Relaxed structures from a DFT study of gaseous PtS2; name: platinum disulfide

They can include metastable forms and fragments. An ion may have rearranged or come apart. Learned potentials proposed many of the starting structures.

The neutral form of PtS2 (1 Pt and 2 S atoms, singlet), relaxed in ωB97X-D3(BJ):
3
pbc="F F F"
Pt -0.201 0.187 -0.173
S -1.032 -1.715 -0.349
S 1.233 1.528 0.523

The cation of PtS2 (1 Pt and 2 S atoms, charge +1, quartet), relaxed in ωB97X-D3(BJ):
3
pbc="F F F"
Pt -0.772 0.762 -0.785
S -0.197 -1.195 0.174
S 0.969 0.433 0.61

The anion of PtS2 (1 Pt and 2 S atoms, charge -1, doublet), relaxed in ωB97X-D3(BJ):
3
pbc="F F F"
Pt 0 0 -0.007
S -0.217 -0.354 2.089
S 0.217 0.354 -2.081
